Relaxed structures: Cmce KO(110) on Fd-3m Ge(110)

3 cells of KO(110) on 4 of Ge(110), with [1-1-2] along [1-10]; the film is strained by +1.7% and −3.8% in the plane and +1.0% along its normal. The learned potential PET-MAD placed the film on the substrate, for up to three pairs of terminations. DFT then relaxed up to 6 Å on each side of the interface, with the rest of the substrate held and the rest of the film rigid, and the same atoms of each slab alone.

The interface (88 Ge, 8 H, 48 K and 48 O atoms), relaxed in r2SCAN+rVV10:
192
Lattice="8.0016 0 0 0 11.316 0 0 0 56" pbc="T T F"
H 0.011 1.942 7.48
H 4.012 1.942 7.48
H 2.002 5.136 7.476
H 6.002 5.136 7.476
H 0.011 7.6 7.48
H 4.012 7.6 7.48
H 2.002 10.794 7.476
H 6.002 10.794 7.476
Ge 0.004 2.852 8.722
Ge 4.005 2.852 8.722
Ge 2.004 4.229 8.722
Ge 6.005 4.229 8.722
Ge 0.004 8.509 8.722
Ge 4.005 8.509 8.722
Ge 2.004 9.887 8.722
Ge 6.005 9.887 8.722
Ge 2.004 0.001 10.694
Ge 6.005 0.001 10.694
Ge 0.004 1.418 10.693
Ge 4.005 1.418 10.693
Ge 2.004 5.659 10.694
Ge 6.005 5.659 10.694
Ge 0.004 7.076 10.693
Ge 4.005 7.076 10.693
Ge 0.002 2.829 12.696
Ge 4.003 2.829 12.696
Ge 2.003 4.246 12.695
Ge 6.004 4.246 12.695
Ge 0.002 8.487 12.696
Ge 4.003 8.487 12.696
Ge 2.003 9.904 12.695
Ge 6.004 9.904 12.695
Ge 2 0 14.696
Ge 6.001 0 14.696
Ge 0 1.414 14.696
Ge 4.001 1.414 14.696
Ge 2 5.658 14.696
Ge 6.001 5.658 14.696
Ge 0 7.073 14.696
Ge 4.001 7.073 14.696
Ge 0 2.829 16.697
Ge 4.001 2.829 16.697
Ge 2 4.244 16.697
Ge 6.001 4.244 16.697
Ge 0 8.487 16.697
Ge 4.001 8.487 16.697
Ge 2 9.902 16.697
Ge 6.001 9.902 16.697
Ge 2 0 18.697
Ge 6.001 0 18.697
Ge 0 1.414 18.697
Ge 4.001 1.414 18.697
Ge 2 5.658 18.697
Ge 6.001 5.658 18.697
Ge 0 7.073 18.697
Ge 4.001 7.073 18.697
Ge 0 2.829 20.698
Ge 4.001 2.829 20.698
Ge 2 4.244 20.698
Ge 6.001 4.244 20.698
Ge 0 8.487 20.698
Ge 4.001 8.487 20.698
Ge 2 9.902 20.698
Ge 6.001 9.902 20.698
Ge 2 0 22.698
Ge 6.001 0 22.698
Ge 0 1.414 22.698
Ge 4.001 1.414 22.698
Ge 2 5.658 22.698
Ge 6.001 5.658 22.698
Ge 0 7.073 22.698
Ge 4.001 7.073 22.698
Ge 7.999 2.82 24.679
Ge 1.987 4.23 24.699
Ge 5.981 4.204 24.664
Ge 0.021 8.505 24.723
Ge 4.005 8.498 24.688
Ge 2.01 9.933 24.729
Ge 6.005 9.906 24.686
Ge 3.969 2.779 24.772
Ge 6.008 5.785 26.574
Ge 7.933 1.441 26.686
Ge 2.039 5.584 26.72
Ge 0.068 7.065 26.736
Ge 3.92 7.117 26.69
Ge 6.012 11.231 26.734
Ge 4.001 1.334 26.839
Ge 1.927 11.292 26.808
Ge 6.333 3.966 28.089
Ge 4.125 3.143 28.617
Ge 1.909 9.675 28.712
Ge 0.257 2.743 28.799
Ge 3.936 8.315 28.811
Ge 7.674 8.454 28.77
Ge 5.721 9.961 28.79
Ge 2.045 4.545 28.945
O 2.042 10.881 30.189
K 5.081 6 30.449
O 7.205 7.669 30.514
O 4.499 3.216 30.617
K 7.546 0.063 30.75
K 2.357 1.94 31.04
O 7.512 6.382 31.226
K 1.86 7.399 31.273
K 4.412 10.844 31.502
O 4.908 2.182 31.595
K 7.101 3.749 31.582
O 1.853 10.312 31.56
K 3.47 4.293 32.937
K 6.202 8.146 32.872
O 3.914 6.868 33.044
O 1.16 3.068 33.13
O 6.499 10.699 33.212
K 0.742 0.543 33.454
O 2.657 6.62 33.833
K 0.309 5.566 33.907
K 2.896 9.221 33.915
K 5.557 1.686 34.015
O 7.95 2.949 34.006
O 5.254 10.378 33.981
O 4.444 3.551 35.537
K 4.775 6.152 35.462
O 7.123 7.311 35.523
K 2.112 2.436 35.563
K 7.391 9.853 35.556
O 1.769 11.087 35.559
O 4.62 2.325 36.397
K 6.983 3.477 36.386
O 7.287 6.097 36.397
K 1.649 7.249 36.386
O 1.953 9.869 36.397
K 4.316 11.021 36.386
K 0.779 0.379 37.927
O 1.106 2.989 37.946
K 3.446 4.151 37.927
O 3.773 6.761 37.946
K 6.113 7.923 37.927
O 6.44 10.533 37.946
K 5.54 1.562 38.811
O 7.886 2.722 38.794
K 0.205 5.334 38.811
O 2.551 6.494 38.794
K 2.873 9.106 38.811
O 5.218 10.266 38.794
O 4.374 3.383 40.345
O 7.041 7.155 40.345
O 1.706 10.927 40.345
K 2.012 2.225 40.352
K 4.679 5.997 40.352
K 7.347 9.769 40.352
O 4.522 2.187 41.242
K 6.886 3.339 41.232
O 7.19 5.959 41.242
K 1.551 7.111 41.232
O 1.855 9.731 41.242
K 4.219 10.883 41.232
K 0.681 0.241 42.772
O 1.009 2.851 42.791
K 3.349 4.013 42.772
O 3.676 6.623 42.791
K 6.016 7.785 42.772
O 6.343 10.395 42.791
O 7.788 2.585 43.639
O 2.454 6.357 43.639
O 5.121 10.129 43.639
K 5.442 1.425 43.656
K 0.108 5.197 43.656
K 2.775 8.969 43.656
K 1.947 2.106 45.188
K 4.614 5.878 45.188
K 7.281 9.65 45.188
O 4.276 3.281 45.261
O 6.943 7.053 45.261
O 1.609 10.825 45.261
K 6.817 3.221 46.008
K 1.482 6.993 46.008
K 4.149 10.765 46.008
O 4.466 2.058 46.125
O 7.133 5.83 46.125
O 1.798 9.601 46.125
O 0.948 2.73 47.537
O 3.615 6.502 47.537
O 6.282 10.274 47.537
K 0.651 0.173 47.664
K 3.318 3.945 47.664
K 5.985 7.717 47.664
O 7.691 2.484 48.323
O 2.357 6.256 48.323
O 5.024 10.028 48.323
K 5.553 1.186 48.516
K 0.219 4.958 48.516
K 2.886 8.73 48.516

The strained slab of Cmce KO(110) alone (48 K and 48 O atoms), relaxed in r2SCAN+rVV10:
96
Lattice="8.0016 0 0 0 11.316 0 0 0 32" pbc="T T F"
K 2.358 2.391 7.059
K 5.025 6.163 7.059
K 7.692 9.936 7.06
O 4.514 3.718 7.277
O 7.18 7.491 7.277
O 1.846 11.262 7.277
K 7.008 3.574 7.944
K 1.673 7.347 7.944
K 4.34 11.118 7.944
O 4.684 2.434 8.038
O 7.351 6.206 8.039
O 2.017 9.978 8.038
O 1.163 3.107 9.465
O 3.83 6.879 9.465
O 6.497 10.651 9.465
K 0.845 0.508 9.579
K 3.513 4.279 9.579
K 6.18 8.052 9.579
O 7.954 2.887 10.33
O 2.619 6.658 10.33
O 5.287 10.431 10.331
K 5.615 1.706 10.402
K 0.28 5.478 10.402
K 2.947 9.249 10.402
K 2.098 2.393 11.913
K 4.765 6.165 11.913
K 7.433 9.937 11.913
O 4.448 3.57 11.97
O 7.115 7.342 11.97
O 1.781 11.114 11.97
O 4.622 2.344 12.816
K 6.986 3.496 12.806
O 7.289 6.116 12.816
K 1.651 7.268 12.806
O 1.955 9.888 12.816
K 4.318 11.04 12.806
K 0.781 0.398 14.346
K 3.448 4.17 14.346
K 6.116 7.942 14.346
O 1.108 3.008 14.365
O 3.776 6.78 14.365
O 6.443 10.552 14.365
K 5.542 1.582 15.23
O 7.888 2.742 15.214
K 0.208 5.354 15.23
O 2.554 6.514 15.214
K 2.875 9.126 15.23
O 5.221 10.286 15.214
K 2.015 2.245 16.772
O 4.376 3.403 16.764
K 4.682 6.017 16.772
O 7.043 7.175 16.764
K 7.349 9.789 16.772
O 1.709 10.947 16.764
O 4.525 2.207 17.661
K 6.888 3.359 17.651
O 7.192 5.979 17.661
K 1.554 7.131 17.651
O 1.858 9.751 17.661
K 4.221 10.903 17.651
K 0.684 0.261 19.191
O 1.011 2.871 19.21
K 3.351 4.033 19.191
O 3.678 6.643 19.21
K 6.018 7.805 19.191
O 6.346 10.415 19.21
K 5.445 1.444 20.075
O 7.791 2.604 20.059
K 0.111 5.216 20.075
O 2.456 6.376 20.059
K 2.778 8.988 20.075
O 5.123 10.148 20.059
K 1.949 2.126 21.608
K 4.616 5.898 21.608
K 7.284 9.67 21.608
O 4.278 3.301 21.681
O 6.946 7.073 21.681
O 1.611 10.845 21.681
K 6.819 3.241 22.428
K 1.485 7.013 22.428
K 4.152 10.785 22.428
O 4.468 2.077 22.544
O 7.135 5.849 22.544
O 1.801 9.621 22.544
O 0.95 2.75 23.957
O 3.617 6.522 23.957
O 6.285 10.294 23.957
K 0.653 0.193 24.084
K 3.32 3.965 24.084
K 5.988 7.737 24.084
O 7.694 2.503 24.743
O 2.359 6.275 24.743
O 5.027 10.047 24.743
K 5.556 1.206 24.936
K 0.221 4.978 24.936
K 2.888 8.75 24.936
